Relaxed structures from a DFT study of an ordered monolayer of the phosphonic acid C12H24F3O3P (R-PO(OH)2 → RPO3H* + ½ H2, R = 12,12,12-trifluorododecyl) on bare Ru(0001)

They can include metastable forms, forms that only their symmetry keeps from distorting, and reference structures, such as a clean host or a free molecule. Many lattices were held, and may come from another functional. Learned potentials proposed many of the starting structures, and made any amorphous part.

A slab (24 C, 6 F, 46 H, 6 O, 2 P and 28 Ru atoms), relaxed in rev-vdW-DF2 with the first 14 atoms held:
112
Lattice="-9.4395 2.3357 0 0 -4.6713 0 0 0 42" pbc="T T F"
Ru -5.394 -3.114 1
Ru -2.697 -3.114 1
Ru 0 -3.114 1
Ru -6.742 -0.779 1
Ru -4.045 -0.779 1
Ru -1.349 -0.779 1
Ru -8.091 1.557 1
Ru -1.349 -3.893 3.126
Ru -8.091 -1.557 3.126
Ru -5.394 -1.557 3.126
Ru -2.697 -1.557 3.126
Ru 0 -1.557 3.126
Ru -6.742 0.779 3.126
Ru -4.045 0.779 3.126
Ru -5.395 -3.116 5.267
Ru -2.689 -3.115 5.284
Ru -0.003 -3.117 5.284
Ru -6.742 -0.781 5.269
Ru -4.044 -0.783 5.275
Ru -1.342 -0.776 5.293
Ru -8.089 1.553 5.274
Ru -8.067 -1.566 7.334
Ru -5.427 -1.562 7.332
Ru -2.693 -1.554 7.331
Ru -9.415 0.768 7.336
Ru -6.739 0.776 7.287
Ru -4.055 0.779 7.312
Ru -1.346 -3.893 7.355
O -5.488 -1.413 9.491
O -9.183 0.637 9.543
O -4.025 0.73 9.462
O -1.308 -3.776 9.552
O -2.931 -1.578 9.628
H -3.145 -2.574 9.709
O -8.211 -1.692 9.664
H -8.474 1.988 9.737
P -4.249 -0.69 9.985
P -0.042 -3.11 10.06
H -5.796 1.014 11.577
C -4.283 -0.548 11.776
C -0.02 -3.054 11.872
H -1.298 -1.31 11.971
H -8.495 -0.251 12.143
H -3.364 0 12.051
H -9.428 -1.759 12.246
H -4.21 -1.551 12.227
H -2.126 -2.823 12.33
H -6.384 -0.507 12.268
C -5.531 0.195 12.275
C -1.181 -2.274 12.499
H -4.523 -3.133 13.624
H -7.068 -2.634 13.6
C -5.313 0.763 13.675
C -0.974 -2.026 13.997
H -0.021 -1.482 14.14
H -2.24 -0.277 14.089
H -4.907 -0.023 14.338
C -6.563 1.358 14.318
H -0.854 -2.994 14.523
H -3.056 -1.775 14.547
H -7.282 0.545 14.534
C -2.102 -1.223 14.648
H -5.601 -1.688 15.358
C -6.245 -2.553 15.604
H -8.127 -1.48 15.695
H -3.122 -3.811 16.14
C -1.86 -0.895 16.121
H -0.903 -0.348 16.22
H -5.636 -3.197 16.268
C -7.471 -2.064 16.371
H -1.736 -1.834 16.697
H -3.936 -0.616 16.676
C -2.981 -0.06 16.742
H -8.069 1.734 16.701
H -6.548 -0.316 17.242
C -7.1 -1.212 17.584
H -9.011 -0.212 17.796
H -3.964 -2.571 18.208
H -6.392 -1.776 18.223
C -2.72 0.327 18.197
H -1.759 -3.797 18.262
C -8.296 -0.777 18.427
C -3.825 -3.487 18.816
H -8.844 -1.674 18.778
H -2.586 -0.59 18.805
H -4.787 0.637 18.77
H -7.359 0.977 19.281
C -7.893 0.073 19.632
H -0.353 -1.255 19.905
H -7.163 -0.488 20.247
C -3.519 -3.108 20.263
H -2.554 -2.569 20.303
H -4.745 -1.321 20.373
C -9.079 0.484 20.504
H -0.184 -2.752 20.837
H -5.558 -2.801 20.922
C -4.596 -2.26 20.937
H -3.369 0.642 20.852
H -8.14 -2.442 21.425
C -8.63 1.288 21.726
F -1.309 0.032 21.985
H -7.902 0.722 22.326
C -4.202 -1.934 22.381
H -3.298 -1.307 22.404
F -5.672 -0.057 22.477
C -0.32 -0.683 22.649
H -3.973 -2.851 22.946
C -5.262 -1.199 23.149
F -0.941 -1.782 23.173
F -6.396 -1.936 23.344
F -9.357 -2.245 23.689
F -4.831 -0.791 24.371

A slab (24 C, 6 F, 46 H, 6 O, 2 P and 28 Ru atoms), relaxed in rev-vdW-DF2 with the first 14 atoms held:
112
Lattice="-9.4395 2.3357 0 0 -4.6713 0 0 0 42" pbc="T T F"
Ru -5.394 -3.114 1
Ru -2.697 -3.114 1
Ru 0 -3.114 1
Ru -6.742 -0.779 1
Ru -4.045 -0.779 1
Ru -1.349 -0.779 1
Ru -8.091 1.557 1
Ru -1.349 -3.893 3.126
Ru -8.091 -1.557 3.126
Ru -5.394 -1.557 3.126
Ru -2.697 -1.557 3.126
Ru 0 -1.557 3.126
Ru -6.742 0.779 3.126
Ru -4.045 0.779 3.126
Ru -5.39 -3.116 5.272
Ru -2.698 -3.118 5.268
Ru -9.435 -0.779 5.288
Ru -6.741 -0.783 5.286
Ru -4.044 -0.775 5.266
Ru -1.338 -0.784 5.28
Ru -8.091 1.554 5.288
Ru -1.371 -3.894 7.317
Ru -8.089 -1.568 7.339
Ru -5.362 -1.56 7.334
Ru -2.715 -1.552 7.323
Ru -9.436 0.769 7.35
Ru -6.728 0.772 7.333
Ru -4.049 0.777 7.289
O -1.606 -3.787 9.487
O -5.284 -1.692 9.482
O -0.037 -1.702 9.528
O -6.747 0.84 9.522
O -7.841 -1.534 9.676
O -2.567 -1.454 9.659
H -7.629 -0.537 9.739
H -2.288 -0.464 9.718
P -6.509 -2.407 10.024
P -1.298 -2.384 10.024
H -3.006 -3.848 11.743
C -6.389 -2.454 11.83
C -1.259 -2.541 11.819
H -0.401 -3.209 12.018
H -5.447 -2.992 12.04
H -7.745 0.552 12.059
H -6.249 -1.415 12.185
H -1.005 -1.562 12.256
C -2.545 -3.116 12.433
H -8.486 -2.551 12.366
C -7.563 1.534 12.533
H -3.283 -2.303 12.556
H -1.57 0.032 13.601
C -2.268 -3.797 13.774
H -4.114 -0.263 13.786
C -7.325 1.335 14.032
H -8.64 -0.368 14.182
H -6.383 0.772 14.173
H -1.73 -3.101 14.443
H -7.171 -2.354 14.523
C -3.513 0.351 14.488
H -9.399 1.162 14.64
C -8.46 0.581 14.724
H -4.156 -3.467 14.78
H -2.576 -1.363 15.404
C -3.165 -0.481 15.722
H -5.067 -1.511 15.874
H -0.026 -3.815 16.247
C -8.19 0.264 16.195
H -7.236 -0.292 16.277
H -2.494 0.105 16.38
C -4.373 -0.95 16.531
H -0.817 -2.33 16.796
C -9.304 -0.559 16.843
H -8.045 1.206 16.761
H -4.939 -0.068 16.891
H -3.442 -2.719 17.355
C -3.979 -1.823 17.723
H -5.887 -2.823 17.97
H -8.052 -1.493 18.336
C -9.013 -0.944 18.291
H -0.816 -0.382 18.33
H -3.252 -1.273 18.352
C -5.159 -2.261 18.59
C -0.666 -4.137 18.934
H -1.629 -3.59 18.908
H -8.865 -0.028 18.896
H -5.699 -1.365 18.954
H -4.205 0.654 19.421
C -4.734 -3.114 19.784
H -6.626 0.544 20.093
C -0.328 -4.515 20.374
H -3.993 -2.555 20.388
H -8.798 1.958 20.392
H -1.544 -1.635 20.498
C -5.902 1.141 20.679
H -0.17 -3.594 20.962
H -6.443 -2.632 21.023
C -1.387 -0.7 21.066
H -2.351 -0.163 21.074
H -4.942 -0.603 21.58
C -5.428 0.337 21.891
F -7.535 -0.756 22.202
H -0.056 -1.66 22.499
C -0.961 -1.035 22.498
H -4.688 0.904 22.477
F -2.462 -2.891 22.597
C -6.536 -0.033 22.84
H -0.723 -0.121 23.066
C -2.008 -1.774 23.283
F -7.152 1.063 23.375
F -3.12 -1.022 23.536
F -6.104 -0.8 23.872
F -1.542 -2.222 24.479

A slab (24 C, 6 F, 46 H, 6 O, 2 P and 28 Ru atoms), relaxed in rev-vdW-DF2 with the first 14 atoms held:
112
Lattice="-9.4395 2.3357 0 0 -4.6713 0 0 0 42" pbc="T T F"
Ru -5.394 -3.114 1
Ru -2.697 -3.114 1
Ru 0 -3.114 1
Ru -6.742 -0.779 1
Ru -4.045 -0.779 1
Ru -1.349 -0.779 1
Ru -8.091 1.557 1
Ru -1.349 -3.893 3.126
Ru -8.091 -1.557 3.126
Ru -5.394 -1.557 3.126
Ru -2.697 -1.557 3.126
Ru 0 -1.557 3.126
Ru -6.742 0.779 3.126
Ru -4.045 0.779 3.126
Ru -5.404 -3.113 5.274
Ru -2.69 -3.11 5.257
Ru -9.43 -0.779 5.287
Ru -6.746 -0.781 5.296
Ru -4.042 -0.784 5.266
Ru -1.346 -0.78 5.271
Ru -8.091 1.562 5.29
Ru -1.368 -3.884 7.337
Ru -5.371 -1.563 7.332
Ru -2.681 -1.555 7.285
Ru -0.019 -1.559 7.325
Ru -4.022 0.789 7.298
Ru -8.104 -1.575 7.364
Ru -6.738 0.774 7.356
O -1.458 -3.766 9.527
O -8.294 -1.786 9.509
O -5.195 -1.475 9.454
O -6.575 0.715 9.547
O -4.04 0.816 9.513
H -3.073 0.655 9.774
P -5.333 -0.059 9.985
H -8.313 0.683 9.964
P -0.077 -3.48 10.145
O -9.284 0.449 10.112
H -3.915 -1.837 11.711
H -0.844 -0.267 11.785
C -5.224 -0.112 11.783
C -0.266 -4.003 11.87
H -7.704 -2.476 12.043
H -6.16 -0.591 12.116
H -3.088 -0.336 12.145
H -5.231 0.924 12.167
C -4.019 -0.91 12.305
H -0.914 -3.262 12.375
C -8.436 -1.945 12.68
H -7.966 -0.994 12.991
H -9.262 0.953 13.575
H -2.942 -3.034 13.73
C -4.177 -1.257 13.786
H -5.14 -1.786 13.92
C -8.765 1.884 13.914
H -6.809 0.99 14.172
H -2.093 -1.59 14.301
C -3.058 -2.128 14.358
H -4.259 -0.326 14.381
H -0.075 -4.59 14.532
C -7.568 1.513 14.786
H -7.079 -2.24 15.165
H -8.475 -0.282 15.576
H -4.309 -3.074 15.84
C -3.337 -2.545 15.803
H -2.113 0.339 15.798
C -7.969 0.625 15.964
H -6.051 -0.34 16.26
C -2.263 -3.435 16.43
H -1.293 -2.901 16.438
H -3.466 -1.638 16.426
H -8.728 1.154 16.576
C -6.807 0.204 16.861
H -6.295 1.106 17.251
H -7.767 -1.571 17.641
H -3.593 0.264 17.828
C -2.624 -3.87 17.851
H -1.389 -0.98 17.904
C -7.252 -0.671 18.032
H -5.36 -1.673 18.373
H -2.796 -2.971 18.475
C -1.578 -0.085 18.529
H -0.613 -4.215 18.586
H -8.013 -0.124 18.625
C -6.112 -1.101 18.954
H -5.585 -0.202 19.331
H -7.122 -2.837 19.763
H -2.968 -1.061 19.865
C -2.007 -0.517 19.931
H -0.774 -2.296 20.061
C -6.595 -1.937 20.138
H -4.738 -2.981 20.532
H -2.214 0.381 20.541
H -7.351 -1.361 20.705
C -0.979 -1.387 20.656
H -0.025 -0.839 20.739
C -5.469 -2.36 21.082
H -4.925 -1.468 21.435
H -2.36 -2.437 21.977
C -1.476 -1.784 22.048
H -6.524 0.614 21.963
F -9.332 -1.242 22.174
C -6.006 -3.139 22.284
H -1.775 -0.901 22.635
F -3.936 0.384 22.635
H -6.738 -2.539 22.849
C -0.454 -2.52 22.871
F -8.845 0.611 23.244
C -4.934 1.12 23.259
F -4.309 -2.486 23.836
F -0.984 -3.048 24.006
F -5.423 0.34 24.258

A slab (24 C, 6 F, 46 H, 6 O, 2 P and 28 Ru atoms), relaxed in rev-vdW-DF2 with the first 14 atoms held:
112
Lattice="-9.4395 2.3357 0 0 -4.6713 0 0 0 42" pbc="T T F"
Ru -5.394 -3.114 1
Ru -2.697 -3.114 1
Ru 0 -3.114 1
Ru -6.742 -0.779 1
Ru -4.045 -0.779 1
Ru -1.349 -0.779 1
Ru -8.091 1.557 1
Ru -1.349 -3.893 3.126
Ru -8.091 -1.557 3.126
Ru -5.394 -1.557 3.126
Ru -2.697 -1.557 3.126
Ru 0 -1.557 3.126
Ru -6.742 0.779 3.126
Ru -4.045 0.779 3.126
Ru -5.39 -3.115 5.279
Ru -2.699 -3.114 5.275
Ru -9.435 -0.778 5.28
Ru -6.738 -0.782 5.281
Ru -4.044 -0.783 5.275
Ru -1.349 -0.785 5.275
Ru -8.087 1.558 5.282
Ru -1.351 -3.898 7.314
Ru -8.087 -1.562 7.33
Ru -5.368 -1.561 7.348
Ru -2.719 -1.56 7.344
Ru -9.436 0.774 7.323
Ru -6.735 0.773 7.329
Ru -4.043 0.779 7.298
O -1.237 -3.965 9.479
O -5.346 -1.433 9.508
O -2.731 -1.42 9.513
O -6.841 0.689 9.523
O -0.195 -1.626 9.645
H -7.607 -2.627 9.739
H -0.466 -2.617 9.707
O -7.88 -1.636 9.699
P -6.57 -0.724 10.043
P -1.494 -0.708 10.009
H -2.997 -3.672 11.657
C -6.487 -0.633 11.849
C -1.478 -0.562 11.803
H -0.542 -0.024 12.044
H -7.878 1.017 12.013
H -5.562 -0.068 12.061
H -6.335 -1.658 12.236
H -1.394 -1.567 12.25
H -8.596 -0.553 12.372
H -3.548 -0.509 12.402
C -2.696 0.192 12.353
C -7.683 0.054 12.519
H -1.628 -3.112 13.635
C -2.412 -3.89 13.734
H -4.162 -2.608 13.73
C -7.448 0.306 14.011
H -6.51 0.881 14.131
H -8.758 2.018 14.131
C -3.634 -3.291 14.426
H -1.971 0.006 14.388
H -7.284 -0.658 14.534
H -0.085 -1.837 14.61
H -4.349 0.568 14.664
C -8.583 1.076 14.687
H -2.632 -1.672 15.438
C -3.271 -2.535 15.704
H -5.144 -1.449 15.851
H -0.15 -3.856 16.206
H -7.354 -2.704 16.224
C -8.307 1.41 16.153
H -2.647 -3.182 16.348
C -4.473 -2.041 16.507
H -8.156 0.473 16.725
H -5.068 -2.911 16.848
H -0.928 -0.669 16.774
C -9.417 2.235 16.806
H -3.508 -0.306 17.364
C -4.067 -1.196 17.714
H -5.96 -0.169 17.965
C -9.106 -2.044 18.248
H -0.915 -2.61 18.303
H -3.355 -1.771 18.338
H -8.147 -1.492 18.276
C -5.24 -0.744 18.583
H -1.713 -4.073 18.9
C -0.75 -3.524 18.907
H -5.793 -1.633 18.946
H -8.945 1.713 18.854
H -4.265 1.001 19.414
C -4.803 0.103 19.777
H -6.685 1.134 20.082
C -0.389 -3.141 20.34
H -8.862 -0.266 20.342
H -4.069 -0.463 20.381
H -1.614 -1.356 20.488
C -5.967 0.532 20.67
H -0.216 -4.06 20.927
H -6.517 -0.361 21.014
H -2.402 -2.835 21.072
C -1.442 -2.292 21.051
H -4.997 -2.402 21.575
C -5.49 1.332 21.883
F -7.593 -2.238 22.185
C -0.996 -1.959 22.477
H -0.099 -1.323 22.466
H -4.755 0.759 22.47
F -2.484 -0.097 22.626
C -6.601 -2.967 22.827
H -0.736 -2.873 23.036
C -2.033 -1.231 23.285
F -7.226 0.609 23.354
F -3.148 -1.981 23.532
F -6.173 -2.206 23.865
F -1.554 -0.813 24.486

A slab (12 C, 3 F, 23 H, 3 O, 1 P and 16 Ru atoms), relaxed in rev-vdW-DF2 with the first 8 atoms held:
58
Lattice="-5.394 0 0 0 -4.6713 0 0 0 42" pbc="T T F"
Ru -2.697 -3.114 1
Ru 0 -3.114 1
Ru -4.045 -0.779 1
Ru -1.349 -0.779 1
Ru -4.045 -3.893 3.126
Ru -1.349 -3.893 3.126
Ru -2.697 -1.557 3.126
Ru 0 -1.557 3.126
Ru -5.391 -3.126 5.274
Ru -2.697 -3.117 5.272
Ru -4.044 -0.784 5.271
Ru -1.354 -0.781 5.27
Ru -4.016 -3.898 7.343
Ru -1.367 -3.898 7.34
Ru -2.697 -1.559 7.296
Ru -0.011 -1.567 7.321
O -3.973 -3.705 9.499
O -0.179 -1.65 9.5
O -1.122 -3.975 9.739
H -0.849 -0.295 9.778
P -5.228 -3.045 10.044
H -3.551 -1.339 11.48
C -5.071 -2.861 11.831
H -2.923 -2.881 12.07
H -0.547 -2.267 12.165
C -3.751 -2.16 12.197
H -5.146 -3.852 12.313
H -2.035 -0.34 13.258
C -3.763 -1.592 13.617
H -4.535 -0.802 13.685
C -2.412 -1.021 14.049
H -1.676 -1.845 14.123
H -4.077 -2.376 14.335
H -0.635 -3.827 15.051
H -3.155 -4.082 15.287
C -2.462 -0.268 15.378
C -1.096 -4.442 15.85
H -0.42 -0.637 15.993
H -2.9 -0.924 16.157
H -4.679 -2.576 16.864
H -1.806 -2.741 16.982
C -1.16 -3.627 17.141
C -5.186 -3.171 17.65
H -4.544 -4.058 17.819
H -1.659 -4.225 17.928
H -3.387 -1.3 18.743
H -0.502 -1.452 18.756
C -5.276 -2.351 18.936
C -3.912 -1.93 19.485
H -3.281 -2.821 19.639
H -0.42 -2.934 19.705
F -1.948 -0.036 20.561
H -4.616 -0.232 20.668
C -4.046 -1.166 20.805
C -2.724 -0.796 21.421
H -4.591 -1.765 21.554
F -1.965 -1.889 21.739
F -2.87 -0.063 22.559

A slab (12 C, 3 F, 23 H, 3 O, 1 P and 16 Ru atoms), relaxed in rev-vdW-DF2 with the first 8 atoms held:
58
Lattice="2.697 4.6713 0 -2.697 4.6713 0 0 0 42" pbc="T T F"
Ru 0 1.557 1
Ru -1.348 3.893 1
Ru 1.348 3.893 1
Ru 0 6.228 1
Ru 0 3.114 3.126
Ru -1.349 5.45 3.126
Ru 1.348 5.45 3.126
Ru 0 7.786 3.126
Ru 0.002 1.56 5.273
Ru -1.35 3.881 5.27
Ru 1.346 3.897 5.28
Ru 0.001 6.232 5.281
Ru 0.002 3.114 7.292
Ru -1.332 5.436 7.317
Ru 1.352 5.476 7.331
Ru -0.016 7.781 7.353
O 1.482 5.593 9.466
O -1.343 5.268 9.62
O -0.137 7.893 9.607
H -1.071 6.199 9.858
P 2.566 4.689 10.03
H -0.271 2.34 11.551
C 2.471 4.854 11.827
H 1.427 4.593 12.074
C 0.09 1.612 12.304
H -2.274 4.104 12.308
H -1.51 6.417 12.372
H -0.345 4.075 13.404
H 1.032 6.548 13.525
C -0.565 1.935 13.649
C -0.191 3.313 14.194
H -0.305 1.16 14.394
H 0.892 3.339 14.427
H -2.074 3.701 15.18
H -0.726 5.847 15.184
C -0.994 3.713 15.431
C -0.621 5.088 15.984
H -0.864 2.949 16.222
H 0.452 5.094 16.263
H 0.164 0.833 16.905
H 1.502 2.971 16.97
C -1.462 5.503 17.189
C -1.087 6.872 17.758
H -1.367 4.738 17.985
H -0.015 6.871 18.036
H -0.295 2.614 18.707
H 0.985 4.743 18.883
C 0.778 2.584 18.98
C 1.19 3.923 19.594
H 0.872 1.792 19.745
H -0.418 8.591 19.77
H -0.622 4.255 20.78
F 0.694 6.568 20.779
C 0.47 4.188 20.919
H 0.656 3.371 21.635
C 0.908 5.464 21.584
F -0.448 0.798 21.88
F 0.243 5.704 22.746

A slab (12 C, 3 F, 23 H, 3 O, 1 P and 16 Ru atoms), relaxed in rev-vdW-DF2 with the first 8 atoms held:
58
Lattice="-5.394 0 0 0 -4.6713 0 0 0 42" pbc="T T F"
Ru -2.697 -3.114 1
Ru 0 -3.114 1
Ru -4.045 -0.779 1
Ru -1.349 -0.779 1
Ru -4.045 -3.893 3.126
Ru -1.349 -3.893 3.126
Ru -2.697 -1.557 3.126
Ru 0 -1.557 3.126
Ru -5.392 -3.121 5.271
Ru -2.693 -3.119 5.26
Ru -4.051 -0.793 5.277
Ru -1.348 -0.779 5.274
Ru -4.01 -3.894 7.334
Ru -1.353 -3.894 7.308
Ru -2.671 -1.566 7.305
Ru -0.019 -1.565 7.362
O -3.667 -3.539 9.398
O -0.087 -1.681 9.541
P -4.777 -2.879 10.228
H -0.311 -0.224 10.213
O -0.458 -3.978 10.635
H -3.412 -1.381 11.373
C -4.038 -2.221 11.731
H -2.531 -3.767 11.81
H -4.838 -1.781 12.354
C -3.177 -3.216 12.514
H -3.821 -3.959 13.02
H -1.693 -1.734 13.01
H -0.726 -3.99 13.549
C -2.29 -2.504 13.537
C -1.351 -3.448 14.286
H -2.918 -1.949 14.263
H -1.944 -4.223 14.809
H -5.254 -1.955 14.771
H -4.268 -4.208 15.332
C -0.455 -2.729 15.294
H -1.087 -2.179 16.02
C -4.909 -3.664 16.054
H -0.108 -4.442 16.572
H -3.439 -2.155 16.557
H -2.424 -4.394 17.107
C -4.026 -2.94 17.07
C -3.082 -3.872 17.829
H -4.67 -2.403 17.795
H -3.67 -4.664 18.329
H -1.621 -2.368 18.37
C -2.226 -3.15 18.868
H -0.636 -4.619 18.951
H -2.884 -2.614 19.579
C -1.309 -4.09 19.65
H -5.188 -2.618 20.208
H -1.918 -0.187 20.154
C -0.48 -3.333 20.689
F -4.236 -0.407 20.807
H -1.129 -2.755 21.367
C -5.04 -4.235 21.558
F -4.2 -3.539 22.376
F -0.405 -0.376 22.351

A slab (12 C, 3 F, 23 H, 3 O, 1 P and 20 Ru atoms), relaxed in rev-vdW-DF2 with the first 10 atoms held:
62
Lattice="-6.7425 -2.3357 0 0 -4.6713 0 0 0 42" pbc="T T F"
Ru -4.045 -5.45 1
Ru -5.394 -3.114 1
Ru -2.697 -3.114 1
Ru 0 -3.114 1
Ru -1.349 -0.779 1
Ru -5.394 -6.228 3.126
Ru -4.045 -3.893 3.126
Ru -1.349 -3.893 3.126
Ru -2.697 -1.557 3.126
Ru 0 -1.557 3.126
Ru -6.74 -5.455 5.277
Ru -4.043 -5.456 5.27
Ru -5.395 -3.12 5.275
Ru -2.695 -3.121 5.272
Ru -1.345 -0.779 5.28
Ru -4.002 -3.892 7.31
Ru -2.707 -1.554 7.314
Ru -0.016 -1.566 7.345
Ru -5.352 -6.237 7.351
Ru -1.391 -3.897 7.352
O -5.243 -6.033 9.471
O -0.111 -1.651 9.505
H -0.708 -0.27 9.944
O -0.987 -3.958 10.03
P -6.441 -5.34 10.117
H -4.76 -3.332 11.226
H -3.879 -4.83 11.504
C -6.016 -5.005 11.834
C -4.7 -4.207 11.902
H -0.11 -2.104 12.282
H -5.934 -5.961 12.382
H -3.079 -2.111 12.707
H -2.226 -3.619 13.047
C -4.369 -3.741 13.318
C -3.05 -2.971 13.405
H -5.191 -3.101 13.698
H -4.33 -4.614 14
H -1.447 -0.843 14.243
H -0.596 -2.349 14.619
C -2.747 -2.476 14.82
C -1.435 -1.702 14.943
H -3.581 -1.833 15.166
H -2.727 -3.34 15.515
H -6.62 -6.551 15.823
H -5.757 -3.387 16.158
C -1.166 -1.201 16.362
C -6.601 -2.757 16.501
H -2.008 -5.236 16.693
H -1.154 -2.063 17.057
H -5.052 -5.281 17.444
H -4.183 -2.132 17.706
C -6.332 -2.29 17.931
C -5.02 -6.188 18.074
H -0.432 -4.001 18.283
H -6.314 -3.17 18.602
F -3.227 -4.067 18.881
C -4.762 -5.789 19.529
F -2.373 -1.302 19.556
C -3.429 -5.123 19.744
H -5.538 -5.092 19.889
H -4.782 -2 20.19
F -3.304 -4.614 21.008

A slab (12 C, 3 F, 23 H, 3 O, 1 P and 20 Ru atoms), relaxed in rev-vdW-DF2 with the first 10 atoms held:
62
Lattice="-6.7425 -2.3357 0 0 -4.6713 0 0 0 42" pbc="T T F"
Ru -4.045 -5.45 1
Ru -5.394 -3.114 1
Ru -2.697 -3.114 1
Ru 0 -3.114 1
Ru -1.349 -0.779 1
Ru -5.394 -6.228 3.126
Ru -4.045 -3.893 3.126
Ru -1.349 -3.893 3.126
Ru -2.697 -1.557 3.126
Ru 0 -1.557 3.126
Ru -4.046 -5.456 5.27
Ru -5.389 -3.116 5.268
Ru -2.694 -3.121 5.28
Ru 0.001 -3.12 5.275
Ru -1.345 -0.786 5.283
Ru -5.363 -6.238 7.312
Ru -4.061 -3.892 7.311
Ru -1.365 -3.903 7.341
Ru -6.704 -3.907 7.352
Ru -2.743 -1.561 7.355
O -6.633 -4.082 9.484
O -1.483 -3.81 9.502
H -2.13 -5.186 9.878
O -2.408 -1.501 9.907
P -1.107 -2.438 10.09
H -6.227 -6.729 11.297
H -5.36 -5.224 11.579
C -0.763 -2.718 11.837
C -6.19 -5.845 11.963
H -1.615 -3.275 12.266
H -0.703 -1.748 12.363
H -4.6 -3.261 12.793
H -3.743 -1.754 13.124
C -5.887 -6.297 13.389
C -4.569 -2.398 13.487
H -6.714 -6.933 13.763
H -5.853 -5.419 14.065
H -2.968 -4.525 14.326
H -2.111 -3.016 14.674
C -4.26 -2.884 14.902
C -2.946 -3.658 15.017
H -5.091 -3.525 15.258
H -4.232 -2.017 15.592
H -1.367 -1.126 15.902
H -0.51 -4.284 16.223
C -2.662 -4.144 16.438
C -1.349 -4.916 16.575
H -3.498 -4.781 16.782
H -2.648 -3.275 17.124
H -6.523 -4.71 17.518
H -5.664 -3.182 17.78
C -1.071 -0.703 18.007
C -6.497 -3.803 18.149
H -1.909 -1.329 18.365
H -1.055 -4.489 18.672
F -4.705 -5.927 18.96
C -6.235 -4.201 19.604
F -3.846 -4.017 19.617
C -4.901 -4.866 19.817
H -0.266 -2.562 19.966
H -6.255 -3.318 20.265
F -4.771 -5.366 21.083

A slab (12 C, 3 F, 23 H, 3 O, 1 P and 20 Ru atoms), relaxed in rev-vdW-DF2 with the first 10 atoms held:
62
Lattice="-6.7425 -2.3357 0 0 -4.6713 0 0 0 42" pbc="T T F"
Ru -4.045 -5.45 1
Ru -5.394 -3.114 1
Ru -2.697 -3.114 1
Ru 0 -3.114 1
Ru -1.349 -0.779 1
Ru -5.394 -6.228 3.126
Ru -4.045 -3.893 3.126
Ru -1.349 -3.893 3.126
Ru -2.697 -1.557 3.126
Ru 0 -1.557 3.126
Ru -4.046 -5.456 5.271
Ru -5.39 -3.116 5.268
Ru -2.695 -3.119 5.28
Ru 0.001 -3.12 5.274
Ru -1.345 -0.786 5.283
Ru -5.363 -6.238 7.312
Ru -4.062 -3.892 7.312
Ru -1.367 -3.903 7.341
Ru -6.705 -3.909 7.351
Ru -2.744 -1.562 7.355
O -6.626 -4.094 9.485
O -1.487 -3.812 9.501
H -2.118 -5.182 9.883
O -2.398 -1.498 9.92
P -1.103 -2.443 10.093
H -6.223 -6.747 11.276
H -5.353 -5.251 11.592
C -0.757 -2.741 11.836
C -6.189 -5.876 11.957
H -1.611 -3.299 12.259
H -0.693 -1.776 12.372
H -4.594 -3.294 12.771
H -3.755 -1.787 13.148
C -5.902 -6.352 13.38
C -4.581 -2.446 13.483
H -6.731 -6.999 13.73
H -5.882 -5.486 14.071
H -2.961 -4.566 14.308
H -2.137 -3.049 14.696
C -4.29 -2.96 14.893
C -2.965 -3.712 15.015
H -5.117 -3.621 15.22
H -4.291 -2.108 15.603
H -1.362 -1.17 15.885
H -0.534 -4.32 16.236
C -2.69 -4.218 16.431
C -1.366 -4.97 16.571
H -3.519 -4.876 16.754
H -2.7 -3.363 17.133
H -6.53 -4.761 17.486
H -5.685 -3.234 17.797
C -1.094 -0.773 17.998
C -6.518 -3.869 18.14
H -1.933 -1.406 18.344
H -1.087 -4.568 18.674
F -4.705 -5.987 18.918
C -6.269 -4.302 19.587
F -3.884 -4.085 19.639
C -4.929 -4.953 19.801
H -0.296 -2.684 19.92
H -6.311 -3.438 20.271
F -4.81 -5.486 21.055

A slab (12 C, 3 F, 23 H, 3 O, 1 P and 20 Ru atoms), relaxed in rev-vdW-DF2 with the first 10 atoms held:
62
Lattice="-6.7425 -2.3357 0 0 -4.6713 0 0 0 42" pbc="T T F"
Ru -4.045 -5.45 1
Ru -5.394 -3.114 1
Ru -2.697 -3.114 1
Ru 0 -3.114 1
Ru -1.349 -0.779 1
Ru -5.394 -6.228 3.126
Ru -4.045 -3.893 3.126
Ru -1.349 -3.893 3.126
Ru -2.697 -1.557 3.126
Ru 0 -1.557 3.126
Ru -4.046 -5.456 5.27
Ru -5.39 -3.116 5.269
Ru -2.694 -3.121 5.28
Ru 0 -3.12 5.275
Ru -1.345 -0.785 5.282
Ru -5.362 -6.238 7.312
Ru -6.707 -3.908 7.35
Ru -4.058 -3.892 7.313
Ru -1.368 -3.903 7.346
Ru -2.745 -1.561 7.35
O -6.608 -4.09 9.473
O -1.465 -3.811 9.504
H -2.083 -5.196 9.929
O -2.362 -1.506 10.008
P -1.064 -2.452 10.11
H -6.122 -6.774 11.231
H -5.251 -5.273 11.527
C -0.651 -2.775 11.833
C -6.074 -5.902 11.911
H -1.488 -3.343 12.278
H -0.577 -1.815 12.377
H -4.46 -3.322 12.714
H -3.612 -1.817 13.08
C -5.758 -6.376 13.329
C -4.437 -2.47 13.423
H -6.581 -2.351 13.694
H -5.731 -5.508 14.018
H -2.823 -4.593 14.241
H -1.99 -3.087 14.654
C -4.145 -2.983 14.833
C -2.826 -3.747 14.957
H -4.976 -3.639 15.161
H -4.139 -2.13 15.541
H -1.251 -1.229 15.815
H -0.413 -4.389 16.186
C -2.569 -4.272 16.369
C -1.252 -5.037 16.509
H -3.406 -4.926 16.677
H -2.577 -3.424 17.081
H -6.421 -4.839 17.41
H -5.579 -3.31 17.715
C -0.987 -0.858 17.932
C -6.407 -3.949 18.065
H -1.822 -1.503 18.264
H -0.988 -4.664 18.622
F -4.583 -6.058 18.798
C -6.143 -4.384 19.508
F -3.758 -4.167 19.549
C -4.801 -5.04 19.702
H -0.167 -2.764 19.849
H -6.173 -3.522 20.195
F -4.672 -5.597 20.944
